Relaxed structures from a DFT study of Ga at the coincidence interface of Cu(111) with Ru(0001)

They can include metastable forms and reference structures, such as a clean host or a free molecule. Learned potentials proposed many of the starting structures, and made any amorphous part.

A periodic cell (Cu107Ga), relaxed in r2SCAN:
108
Lattice="10.727 0 0 0 10.727 0 0 0 10.727" pbc="T T T"
Cu 0.01 0 0
Cu 3.564 0 0
Ga 7.151 0 0
Cu 1.787 1.791 0
Cu 5.349 1.803 0
Cu 8.953 1.802 0
Cu 0.003 3.579 0
Cu 3.571 3.579 0
Cu 7.152 3.587 0
Cu 1.787 5.363 0
Cu 5.36 5.363 0.001
Cu 8.942 5.363 0
Cu 0.003 7.147 0
Cu 3.571 7.147 0
Cu 7.15 7.139 0
Cu 1.788 8.935 0
Cu 5.348 8.924 0
Cu 8.953 8.924 0
Cu 1.788 -0.001 1.792
Cu 5.349 0 1.803
Cu 8.954 -0.001 1.803
Cu 0.004 1.791 1.792
Cu 3.571 1.791 1.792
Cu 7.151 1.802 1.802
Cu 1.787 3.578 1.79
Cu 5.36 3.58 1.791
Cu 8.943 3.58 1.791
Cu 0.002 5.364 1.789
Cu 3.573 5.364 1.79
Cu 7.151 5.364 1.791
Cu 1.788 7.149 1.79
Cu 5.359 7.147 1.791
Cu 8.942 7.147 1.791
Cu 0.004 8.935 1.791
Cu 3.572 8.935 1.792
Cu 7.151 8.924 1.802
Cu 0.004 -0.001 3.58
Cu 3.572 0 3.58
Cu 7.151 -0.001 3.587
Cu 1.788 1.79 3.579
Cu 5.359 1.791 3.58
Cu 8.943 1.791 3.58
Cu 0.002 3.578 3.578
Cu 3.572 3.579 3.578
Cu 7.151 3.579 3.58
Cu 1.787 5.364 3.577
Cu 5.361 5.364 3.578
Cu 8.94 5.364 3.578
Cu 0.002 7.149 3.578
Cu 3.573 7.148 3.578
Cu 7.151 7.148 3.579
Cu 1.788 8.937 3.578
Cu 5.359 8.935 3.58
Cu 8.942 8.935 3.58
Cu 1.787 0 5.364
Cu 5.36 0 5.363
Cu 8.942 -0.001 5.364
Cu 0.002 1.79 5.364
Cu 3.573 1.79 5.363
Cu 7.151 1.79 5.364
Cu 1.787 3.577 5.364
Cu 5.361 3.577 5.364
Cu 8.941 3.578 5.364
Cu 0.001 5.364 5.364
Cu 3.574 5.363 5.364
Cu 7.151 5.363 5.364
Cu 1.787 7.149 5.363
Cu 5.361 7.149 5.364
Cu 8.941 7.149 5.363
Cu 0.002 8.937 5.364
Cu 3.573 8.937 5.363
Cu 7.15 8.936 5.364
Cu 0.003 0 7.147
Cu 3.571 0 7.147
Cu 7.151 0 7.14
Cu 1.787 1.79 7.149
Cu 5.36 1.791 7.147
Cu 8.942 1.791 7.147
Cu 0.002 3.579 7.149
Cu 3.572 3.578 7.149
Cu 7.151 3.579 7.148
Cu 5.361 5.363 7.149
Cu 8.94 5.363 7.149
Cu 0.002 7.148 7.149
Cu 3.572 7.148 7.149
Cu 7.151 7.147 7.147
Cu 1.787 8.937 7.149
Cu 5.359 8.935 7.147
Cu 8.942 8.935 7.147
Cu 1.787 5.363 7.15
Cu 1.787 0 8.935
Cu 5.348 0 8.924
Cu 8.953 0 8.924
Cu 0.003 1.791 8.935
Cu 3.571 1.791 8.936
Cu 7.151 1.802 8.925
Cu 1.787 3.578 8.937
Cu 5.359 3.58 8.936
Cu 8.942 3.58 8.936
Cu 0.001 5.363 8.938
Cu 3.573 5.363 8.938
Cu 7.151 5.363 8.936
Cu 1.788 7.149 8.937
Cu 5.359 7.146 8.936
Cu 8.942 7.147 8.936
Cu 0.003 8.936 8.935
Cu 3.57 8.935 8.935
Cu 7.15 8.925 8.925

A periodic cell (Cu108Ga), relaxed in r2SCAN:
109
Lattice="10.727 0 0 0 10.727 0 0 0 10.727" pbc="T T T"
Cu 0.067 0.011 0.068
Cu 3.505 0.011 0.068
Cu 5.401 0.013 1.786
Cu 8.899 0.015 1.786
Ga 1.789 1.063 1.784
Cu 7.149 1.82 1.787
Cu 3.855 1.96 1.788
Cu 10.449 1.96 1.787
Cu 1.788 3.584 1.786
Cu 5.445 3.676 1.787
Cu 8.855 3.675 1.787
Cu 3.578 5.379 1.785
Cu 7.15 5.385 1.787
Cu 10.723 5.378 1.787
Cu 5.439 7.09 1.786
Cu 8.861 7.088 1.786
Cu 1.786 7.178 1.786
Cu 3.843 8.803 1.786
Cu 10.452 8.803 1.785
Cu 7.151 8.939 1.786
Cu 1.783 9.653 1.789
Cu 0.068 0.01 3.506
Cu 3.505 0.009 3.504
Cu 7.151 0.015 3.585
Cu 5.4 1.806 3.618
Cu 8.901 1.805 3.617
Cu 3.609 3.63 3.61
Cu 7.15 3.6 3.607
Cu 10.691 3.628 3.61
Cu 1.786 5.379 3.577
Cu 5.382 5.383 3.603
Cu 8.918 5.384 3.603
Cu 3.603 7.136 3.604
Cu 10.696 7.138 3.604
Cu 7.15 7.166 3.604
Cu 5.396 8.955 3.612
Cu 8.904 8.955 3.614
Cu 1.788 8.803 3.847
Cu 1.786 1.958 3.853
Cu 1.786 0.014 5.401
Cu 5.352 0.015 5.352
Cu 8.948 0.016 5.353
Cu 3.617 1.806 5.4
Cu 7.15 1.793 5.382
Cu 10.684 1.806 5.402
Cu 5.382 3.594 5.382
Cu 8.918 3.594 5.382
Cu 1.787 3.675 5.444
Cu 3.603 5.383 5.383
Cu 7.15 5.384 5.382
Cu 10.697 5.383 5.382
Cu 1.786 7.089 5.44
Cu 5.38 7.171 5.379
Cu 8.921 7.17 5.38
Cu 3.614 8.956 5.397
Cu 7.15 8.966 5.381
Cu 10.686 8.955 5.397
Cu 3.584 0.015 7.15
Cu 1.787 1.82 7.149
Cu 5.382 1.793 7.15
Cu 8.918 1.794 7.15
Cu 3.606 3.599 7.15
Cu 7.149 3.588 7.149
Cu 5.382 5.384 7.15
Cu 3.604 7.166 7.15
Cu 7.15 0.015 7.15
Cu 10.716 0.017 7.15
Cu 10.694 3.6 7.15
Cu 1.787 5.384 7.15
Cu 8.918 5.383 7.15
Cu 7.15 7.176 7.15
Cu 10.696 7.165 7.15
Cu 1.786 8.94 7.15
Cu 5.381 8.967 7.15
Cu 8.919 8.967 7.15
Cu 1.786 0.015 8.898
Cu 5.352 0.016 8.946
Cu 8.948 0.017 8.948
Cu 3.616 1.806 8.899
Cu 7.15 1.794 8.918
Cu 10.683 1.806 8.899
Cu 5.381 3.594 8.917
Cu 8.918 3.594 8.918
Cu 1.788 3.675 8.855
Cu 3.603 5.383 8.917
Cu 7.15 5.382 8.918
Cu 10.697 5.382 8.918
Cu 1.786 7.089 8.861
Cu 5.38 7.17 8.92
Cu 8.92 7.17 8.92
Cu 3.614 8.956 8.903
Cu 7.15 8.967 8.919
Cu 10.686 8.955 8.903
Cu 1.786 1.96 10.446
Cu 1.787 8.804 10.455
Cu 7.15 0.017 10.715
Cu 5.4 1.806 10.683
Cu 8.9 1.807 10.684
Cu 3.609 3.628 10.69
Cu 7.149 3.599 10.694
Cu 10.691 3.629 10.691
Cu 1.787 5.378 10.723
Cu 5.381 5.383 10.696
Cu 8.918 5.382 10.697
Cu 3.603 7.137 10.695
Cu 10.696 7.135 10.696
Cu 7.15 7.165 10.695
Cu 5.396 8.956 10.686
Cu 8.903 8.955 10.685

A periodic cell (Cu90GaRu48), relaxed in r2SCAN with the first 25 atoms held:
139
Lattice="8.8487 2.1895 0 -6.3205 6.5684 0 0 0 23.3596" pbc="T T T"
Ru 1.865 1.82 19.224
Ru -0.64 2.51 19.224
Ru 6.286 2.876 19.211
Ru 3.736 3.631 19.201
Ru 1.248 4.398 19.211
Ru -1.245 5.075 19.206
Ru 5.706 5.415 19.201
Ru -3.764 5.81 19.211
Ru 3.176 6.228 19.201
Ru -6.305 6.564 19.224
Ru 0.625 6.946 19.206
Ru -1.931 7.631 19.206
Cu 0.414 1.442 21.442
Cu 3.009 1.428 21.478
Cu 5.542 1.465 21.459
Cu 1.751 3.516 21.503
Cu -0.872 3.696 21.478
Cu 6.797 3.752 21.503
Cu 0.398 5.747 21.459
Cu -4.779 5.815 21.503
Cu -2.171 5.871 21.459
Cu 1.633 7.959 21.478
Cu 4.341 3.645 21.597
Cu -3.459 3.742 21.597
Cu 2.886 5.696 21.597
Cu 1.691 0.733 0.176
Cu -2.112 2.92 0.221
Cu 0.402 2.893 0.176
Cu 2.971 2.898 0.222
Cu 5.532 2.891 0.232
Cu 8.026 2.887 0.175
Cu -3.386 5.14 0.233
Cu -0.868 5.099 0.19
Cu 1.653 5.05 0.234
Cu -2.084 7.3 0.19
Cu 0.43 7.252 0.19
Cu 2.939 7.264 0.221
Cu 4.216 5.09 0.279
Cu -0.833 2.157 2.259
Cu 1.691 2.176 2.261
Cu 4.236 2.174 2.272
Cu 6.775 2.154 2.265
Cu 0.412 4.347 2.268
Cu -2.102 4.361 2.273
Cu 2.954 4.354 2.294
Cu 5.497 4.351 2.292
Cu -0.829 6.547 2.257
Cu 1.7 6.537 2.273
Cu -5.874 6.55 2.26
Cu -3.354 6.571 2.267
Cu 4.229 6.556 2.294
Cu 0.447 1.437 4.333
Cu 2.971 1.447 4.329
Cu 5.507 1.435 4.319
Cu -3.345 3.621 4.342
Cu -0.826 3.613 4.331
Cu 1.698 3.628 4.339
Cu 4.235 3.627 4.344
Cu 6.771 3.614 4.335
Cu -4.601 5.825 4.336
Cu -2.082 5.816 4.321
Cu 0.444 5.812 4.321
Cu 2.977 5.818 4.345
Cu 1.724 8.003 4.326
Cu 1.728 0.715 6.407
Cu -2.073 2.87 6.402
Cu 0.45 2.891 6.41
Cu 2.968 2.906 6.4
Cu 5.506 2.888 6.39
Cu 8.053 2.889 6.403
Cu -3.323 5.077 6.391
Cu -0.806 5.071 6.372
Cu 1.72 5.094 6.394
Cu 4.249 5.082 6.408
Cu -2.073 7.275 6.369
Cu 0.469 7.277 6.368
Cu 3.008 7.285 6.396
Cu 4.213 2.164 8.427
Cu 6.775 2.167 8.436
Cu -2.039 4.31 8.436
Cu -3.312 6.523 8.445
Cu -0.786 6.539 8.383
Cu 1.766 6.581 8.432
Cu -0.79 2.139 8.492
Cu 1.719 2.172 8.497
Cu 5.501 4.328 8.473
Cu 0.48 4.364 8.453
Cu 2.98 4.373 8.476
Cu -5.829 6.55 8.49
Cu 4.278 6.535 8.466
Cu 5.42 1.417 10.417
Cu -1.935 5.727 10.441
Cu 0.551 5.929 10.441
Cu 2.948 1.298 10.53
Cu -0.648 3.632 10.544
Cu 1.671 8.121 10.523
Cu 0.468 1.431 10.594
Ga -3.274 3.57 10.614
Cu 4.18 3.562 10.562
Cu 6.716 3.627 10.553
Cu 1.782 3.652 10.559
Cu -4.568 5.756 10.554
Cu 3.002 5.885 10.576
Ru 1.47 0.364 12.816
Ru 3.386 2.193 12.827
Ru 0.816 2.883 12.812
Ru 7.821 3.241 12.817
Ru -1.708 3.633 12.831
Ru 5.289 3.992 12.831
Ru 2.728 4.687 12.83
Ru 0.178 5.413 12.835
Ru -2.351 6.225 12.838
Ru 4.596 6.563 12.83
Ru 2.105 7.236 12.828
Ru -0.387 8.004 12.837
Ru 1.891 1.808 14.942
Ru -0.644 2.529 14.941
Ru 6.316 2.9 14.938
Ru 1.258 4.355 14.937
Ru -1.282 5.087 14.924
Ru -3.802 5.819 14.948
Ru 0.63 6.905 14.92
Ru -1.901 7.65 14.919
Ru 2.526 8.73 14.944
Ru 3.786 3.637 14.959
Ru 5.673 5.45 14.957
Ru 3.155 6.175 14.966
Ru 3.363 2.167 17.099
Ru 0.833 2.904 17.097
Ru 7.786 3.258 17.099
Ru -1.689 3.628 17.099
Ru 5.257 3.985 17.117
Ru 2.727 4.73 17.117
Ru 0.198 5.46 17.076
Ru -2.315 6.185 17.079
Ru 4.638 6.549 17.117
Ru -4.846 6.915 17.101
Ru 2.098 7.281 17.1
Ru -0.43 8 17.078

A periodic cell (Cu90GaRu48), relaxed in r2SCAN with the first 25 atoms held:
139
Lattice="8.8487 2.1895 0 -6.3205 6.5684 0 0 0 23.3596" pbc="T T T"
Ru 1.865 1.82 19.224
Ru -0.64 2.51 19.224
Ru 6.286 2.876 19.211
Ru 3.736 3.631 19.201
Ru 1.248 4.398 19.211
Ru -1.245 5.075 19.206
Ru 5.706 5.415 19.201
Ru -3.764 5.81 19.211
Ru 3.176 6.228 19.201
Ru -6.305 6.564 19.224
Ru 0.625 6.946 19.206
Ru -1.931 7.631 19.206
Cu 0.414 1.442 21.442
Cu 3.009 1.428 21.478
Cu 5.542 1.465 21.459
Cu 1.751 3.516 21.503
Cu -0.872 3.696 21.478
Cu 6.797 3.752 21.503
Cu 0.398 5.747 21.459
Cu -4.779 5.815 21.503
Cu -2.171 5.871 21.459
Cu 1.633 7.959 21.478
Cu 4.341 3.645 21.597
Cu -3.459 3.742 21.597
Cu 2.886 5.696 21.597
Cu 1.689 0.733 0.176
Cu -2.114 2.919 0.221
Cu 0.4 2.892 0.177
Cu 2.969 2.897 0.222
Cu 5.529 2.891 0.233
Cu 8.024 2.886 0.176
Cu 1.65 5.05 0.235
Cu -3.388 5.139 0.233
Cu -0.871 5.098 0.191
Cu -2.086 7.299 0.19
Cu 0.428 7.251 0.19
Cu 2.937 7.263 0.221
Cu 4.214 5.089 0.28
Cu -0.837 2.156 2.261
Cu 1.687 2.174 2.26
Cu 4.231 2.173 2.273
Cu 6.771 2.153 2.266
Cu 0.408 4.346 2.269
Cu -2.107 4.361 2.273
Cu 2.949 4.353 2.295
Cu 5.493 4.351 2.293
Cu -5.878 6.55 2.259
Cu -0.833 6.546 2.258
Cu 1.696 6.536 2.273
Cu -3.358 6.57 2.267
Cu 4.225 6.554 2.294
Cu 0.442 1.434 4.334
Cu 2.965 1.446 4.33
Cu 5.501 1.434 4.32
Cu -3.351 3.62 4.345
Cu -0.832 3.614 4.332
Cu 1.692 3.625 4.339
Cu 4.229 3.626 4.343
Cu 6.766 3.612 4.336
Cu -4.606 5.824 4.334
Cu -2.088 5.815 4.323
Cu 0.439 5.811 4.323
Cu 2.97 5.816 4.344
Cu 1.719 8.002 4.327
Cu 1.722 0.711 6.408
Cu -2.081 2.868 6.402
Cu 0.438 2.889 6.409
Cu 2.96 2.904 6.398
Cu 5.498 2.888 6.391
Cu 8.045 2.887 6.404
Cu -3.331 5.076 6.395
Cu -0.813 5.072 6.374
Cu 1.712 5.089 6.395
Cu 4.24 5.081 6.409
Cu -2.079 7.276 6.372
Cu 0.463 7.277 6.369
Cu 3.002 7.281 6.395
Cu 4.201 2.169 8.431
Cu 6.758 2.169 8.438
Cu -2.042 4.298 8.438
Cu -3.309 6.519 8.446
Cu -0.793 6.539 8.387
Cu 1.753 6.576 8.43
Cu -0.809 2.137 8.496
Cu 1.706 2.176 8.488
Cu 5.491 4.332 8.477
Cu 0.47 4.361 8.455
Cu 2.978 4.373 8.478
Cu -5.847 6.547 8.484
Cu 4.278 6.529 8.472
Cu 5.391 1.413 10.424
Cu -1.923 5.697 10.445
Cu 0.548 5.915 10.441
Cu 2.937 1.312 10.53
Cu -0.665 3.612 10.542
Cu 1.62 8.115 10.525
Cu 0.447 1.433 10.595
Cu -3.263 3.569 10.576
Cu 4.18 3.586 10.565
Cu 6.702 3.634 10.552
Cu 1.773 3.652 10.558
Ga -4.561 5.742 10.596
Cu 3.013 5.869 10.572
Ru 1.472 0.375 12.816
Ru 3.392 2.198 12.83
Ru 0.819 2.885 12.813
Ru 7.816 3.248 12.815
Ru -1.716 3.633 12.826
Ru 5.294 4.005 12.826
Ru 2.732 4.69 12.83
Ru 0.18 5.414 12.836
Ru -2.338 6.223 12.835
Ru 4.608 6.545 12.831
Ru 2.102 7.234 12.829
Ru -0.383 8.005 12.836
Ru 1.894 1.812 14.946
Ru -0.643 2.532 14.94
Ru 6.316 2.902 14.935
Ru 1.26 4.357 14.939
Ru -1.282 5.086 14.921
Ru -3.801 5.817 14.94
Ru 0.632 6.907 14.92
Ru -1.9 7.652 14.92
Ru 2.525 8.732 14.944
Ru 3.79 3.638 14.959
Ru 5.676 5.45 14.961
Ru 3.158 6.176 14.966
Ru 3.365 2.167 17.099
Ru 0.833 2.905 17.097
Ru 7.787 3.258 17.099
Ru -1.688 3.628 17.099
Ru 5.258 3.985 17.118
Ru 2.727 4.731 17.117
Ru 0.199 5.46 17.075
Ru -2.316 6.186 17.079
Ru 4.639 6.55 17.118
Ru -4.845 6.914 17.099
Ru 2.099 7.281 17.099
Ru -0.43 8.001 17.077

A periodic cell (Cu90GaRu48), relaxed in r2SCAN with the first 25 atoms held:
139
Lattice="8.8487 2.1895 0 -6.3205 6.5684 0 0 0 23.3596" pbc="T T T"
Ru 1.865 1.82 19.224
Ru -0.64 2.51 19.224
Ru 6.286 2.876 19.211
Ru 3.736 3.631 19.201
Ru 1.248 4.398 19.211
Ru -1.245 5.075 19.206
Ru 5.706 5.415 19.201
Ru -3.764 5.81 19.211
Ru 3.176 6.228 19.201
Ru -6.305 6.564 19.224
Ru 0.625 6.946 19.206
Ru -1.931 7.631 19.206
Cu 0.414 1.442 21.442
Cu 3.009 1.428 21.478
Cu 5.542 1.465 21.459
Cu 1.751 3.516 21.503
Cu -0.872 3.696 21.478
Cu 6.797 3.752 21.503
Cu 0.398 5.747 21.459
Cu -4.779 5.815 21.503
Cu -2.171 5.871 21.459
Cu 1.633 7.959 21.478
Cu 4.341 3.645 21.597
Cu -3.459 3.742 21.597
Cu 2.886 5.696 21.597
Cu 1.687 0.748 0.174
Cu -2.116 2.934 0.221
Cu 0.398 2.908 0.177
Cu 2.967 2.913 0.222
Cu 5.528 2.906 0.233
Cu 8.022 2.901 0.176
Cu -0.873 5.113 0.191
Cu 1.648 5.066 0.235
Cu -3.39 5.154 0.231
Cu -2.088 7.314 0.19
Cu 0.426 7.267 0.191
Cu 2.935 7.278 0.221
Cu 4.212 5.105 0.279
Cu -0.841 2.186 2.26
Cu 1.682 2.204 2.259
Cu 4.228 2.202 2.272
Cu 6.767 2.183 2.267
Cu -2.112 4.39 2.274
Cu 0.403 4.377 2.269
Cu 2.946 4.383 2.295
Cu 5.49 4.38 2.294
Cu -5.882 6.579 2.259
Cu -3.363 6.599 2.265
Cu -0.837 6.576 2.257
Cu 1.692 6.566 2.273
Cu 4.22 6.583 2.293
Cu 0.435 1.479 4.331
Cu 2.959 1.49 4.326
Cu 5.496 1.478 4.321
Cu -3.358 3.664 4.345
Cu -0.839 3.658 4.332
Cu 1.685 3.67 4.336
Cu 4.225 3.668 4.344
Cu 6.761 3.657 4.338
Cu -4.614 5.866 4.334
Cu -2.094 5.86 4.321
Cu 0.432 5.855 4.324
Cu 2.964 5.86 4.345
Cu 1.713 8.046 4.327
Cu 1.712 0.772 6.401
Cu -2.091 2.928 6.403
Cu 0.431 2.95 6.405
Cu 5.495 2.944 6.395
Cu 8.038 2.945 6.407
Cu 2.952 2.965 6.394
Cu -3.34 5.134 6.391
Cu -0.823 5.132 6.376
Cu 1.703 5.147 6.394
Cu 4.232 5.137 6.409
Cu -2.088 7.335 6.369
Cu 0.456 7.334 6.372
Cu 2.992 7.339 6.4
Cu 4.188 2.244 8.424
Cu 6.754 2.236 8.449
Cu -2.063 4.377 8.439
Cu -3.332 6.591 8.435
Cu -0.812 6.615 8.389
Cu 1.748 6.639 8.433
Cu -0.818 2.227 8.489
Cu 1.694 2.25 8.48
Cu 0.459 4.442 8.457
Cu 2.965 4.446 8.479
Cu 5.483 4.4 8.479
Cu -5.838 6.62 8.489
Cu 4.273 6.594 8.471
Cu 5.346 1.526 10.433
Cu -1.981 5.807 10.427
Cu 2.897 1.394 10.506
Cu -0.685 3.728 10.54
Cu -4.536 5.806 10.549
Cu 0.509 6.028 10.46
Cu 0.452 1.526 10.587
Cu -3.277 3.66 10.568
Cu 1.741 3.745 10.559
Cu 4.155 3.679 10.566
Cu 6.702 3.743 10.559
Cu 3.012 5.94 10.582
Ga 1.662 8.21 10.576
Ru 1.474 0.364 12.814
Ru 3.397 2.184 12.824
Ru 0.825 2.88 12.814
Ru 7.817 3.246 12.816
Ru -1.72 3.617 12.825
Ru 5.293 3.995 12.829
Ru 2.741 4.686 12.83
Ru 0.179 5.39 12.836
Ru -2.349 6.202 12.838
Ru 4.61 6.55 12.832
Ru 2.108 7.219 12.822
Ru -0.394 7.984 12.843
Ru 1.894 1.802 14.937
Ru -0.641 2.525 14.939
Ru 6.316 2.892 14.936
Ru 1.264 4.351 14.944
Ru -1.279 5.079 14.92
Ru -3.803 5.81 14.94
Ru 0.631 6.896 14.929
Ru -1.899 7.643 14.915
Ru 2.528 8.723 14.942
Ru 3.789 3.629 14.956
Ru 5.675 5.443 14.956
Ru 3.162 6.169 14.972
Ru 3.364 2.163 17.099
Ru 0.834 2.899 17.097
Ru 7.787 3.254 17.097
Ru -1.689 3.624 17.096
Ru 5.258 3.981 17.117
Ru 2.728 4.726 17.118
Ru 0.198 5.455 17.077
Ru -2.316 6.182 17.078
Ru 4.64 6.546 17.12
Ru -4.846 6.911 17.1
Ru 2.099 7.278 17.099
Ru -0.43 7.997 17.079

A periodic cell (Cu90GaRu48), relaxed in r2SCAN with the first 25 atoms held:
139
Lattice="8.8487 2.1895 0 -6.3205 6.5684 0 0 0 23.3596" pbc="T T T"
Ru 1.865 1.82 19.224
Ru -0.64 2.51 19.224
Ru 6.286 2.876 19.211
Ru 3.736 3.631 19.201
Ru 1.248 4.398 19.211
Ru -1.245 5.075 19.206
Ru 5.706 5.415 19.201
Ru -3.764 5.81 19.211
Ru 3.176 6.228 19.201
Ru -6.305 6.564 19.224
Ru 0.625 6.946 19.206
Ru -1.931 7.631 19.206
Cu 0.414 1.442 21.442
Cu 3.009 1.428 21.478
Cu 5.542 1.465 21.459
Cu 1.751 3.516 21.503
Cu -0.872 3.696 21.478
Cu 6.797 3.752 21.503
Cu 0.398 5.747 21.459
Cu -4.779 5.815 21.503
Cu -2.171 5.871 21.459
Cu 1.633 7.959 21.478
Cu 4.341 3.645 21.597
Cu -3.459 3.742 21.597
Cu 2.886 5.696 21.597
Cu 1.698 0.718 0.177
Cu -2.106 2.905 0.221
Cu 0.409 2.877 0.176
Cu 2.977 2.882 0.222
Cu 5.538 2.876 0.23
Cu 8.033 2.871 0.175
Cu 1.659 5.034 0.233
Cu -3.378 5.124 0.236
Cu -0.862 5.083 0.191
Cu 0.437 7.236 0.189
Cu 2.947 7.248 0.221
Cu -2.077 7.284 0.19
Cu 4.222 5.075 0.28
Cu -0.82 2.127 2.258
Cu 1.704 2.145 2.263
Cu 4.248 2.145 2.272
Cu 6.786 2.125 2.263
Cu -2.09 4.332 2.275
Cu 0.425 4.316 2.267
Cu 2.966 4.324 2.295
Cu 5.509 4.322 2.293
Cu -5.861 6.52 2.26
Cu -3.34 6.542 2.269
Cu -0.816 6.517 2.256
Cu 1.713 6.506 2.272
Cu 4.241 6.527 2.296
Cu 0.467 1.391 4.332
Cu 2.992 1.404 4.333
Cu 5.525 1.39 4.318
Cu -3.327 3.579 4.346
Cu -0.806 3.569 4.33
Cu 1.716 3.583 4.34
Cu 4.253 3.583 4.345
Cu 6.79 3.57 4.334
Cu -4.58 5.782 4.337
Cu -2.062 5.773 4.322
Cu 0.462 5.766 4.321
Cu 2.995 5.774 4.345
Cu 1.742 7.958 4.323
Cu 1.756 0.658 6.407
Cu -2.049 2.813 6.402
Cu 0.474 2.828 6.409
Cu 5.529 2.831 6.386
Cu 8.077 2.828 6.397
Cu 2.992 2.851 6.406
Cu -3.296 5.021 6.396
Cu -0.782 5.01 6.374
Cu 1.743 5.034 6.395
Cu 4.272 5.027 6.41
Cu -2.046 7.218 6.376
Cu 0.491 7.216 6.365
Cu 3.035 7.228 6.392
Cu 4.245 2.1 8.433
Cu 6.799 2.097 8.425
Cu -2.015 4.226 8.449
Cu -0.751 6.458 8.389
Cu 1.8 6.513 8.421
Cu -0.77 2.061 8.488
Cu 1.754 2.095 8.504
Cu 0.519 4.275 8.451
Cu 3.018 4.31 8.485
Cu 5.528 4.263 8.47
Cu -5.799 6.482 8.48
Cu -3.284 6.452 8.452
Cu 4.312 6.468 8.475
Cu 0.64 5.813 10.432
Cu -0.848 7.89 10.414
Cu -0.622 3.501 10.544
Cu 6.732 3.549 10.542
Ga -1.901 5.582 10.502
Cu 1.697 8.047 10.501
Cu 2.997 1.225 10.551
Cu 0.505 1.352 10.59
Cu -3.269 3.478 10.58
Cu 4.23 3.493 10.563
Cu 1.833 3.561 10.564
Cu -4.554 5.696 10.562
Cu 3.073 5.811 10.567
Ru 1.464 0.364 12.821
Ru 3.376 2.208 12.831
Ru 0.814 2.889 12.814
Ru 7.82 3.257 12.811
Ru -1.722 3.646 12.824
Ru 5.289 4.013 12.827
Ru 2.723 4.695 12.829
Ru 0.177 5.434 12.84
Ru -2.364 6.243 12.827
Ru 4.602 6.551 12.831
Ru 2.107 7.24 12.826
Ru -0.387 8.029 12.844
Ru 4.419 1.093 14.93
Ru 1.888 1.813 14.943
Ru -0.649 2.538 14.937
Ru 6.314 2.91 14.938
Ru 1.252 4.363 14.93
Ru -1.286 5.094 14.928
Ru 0.626 6.915 14.918
Ru 2.522 8.738 14.938
Ru 3.786 3.645 14.956
Ru 5.673 5.457 14.966
Ru -3.807 5.82 14.952
Ru 3.158 6.182 14.957
Ru 3.361 2.172 17.098
Ru 0.831 2.908 17.096
Ru 7.786 3.262 17.099
Ru -1.689 3.632 17.1
Ru 5.256 3.988 17.118
Ru 2.724 4.734 17.114
Ru 0.198 5.464 17.076
Ru -2.317 6.19 17.078
Ru 4.636 6.552 17.12
Ru -4.849 6.918 17.1
Ru 2.097 7.284 17.099
Ru -0.429 8.005 17.081
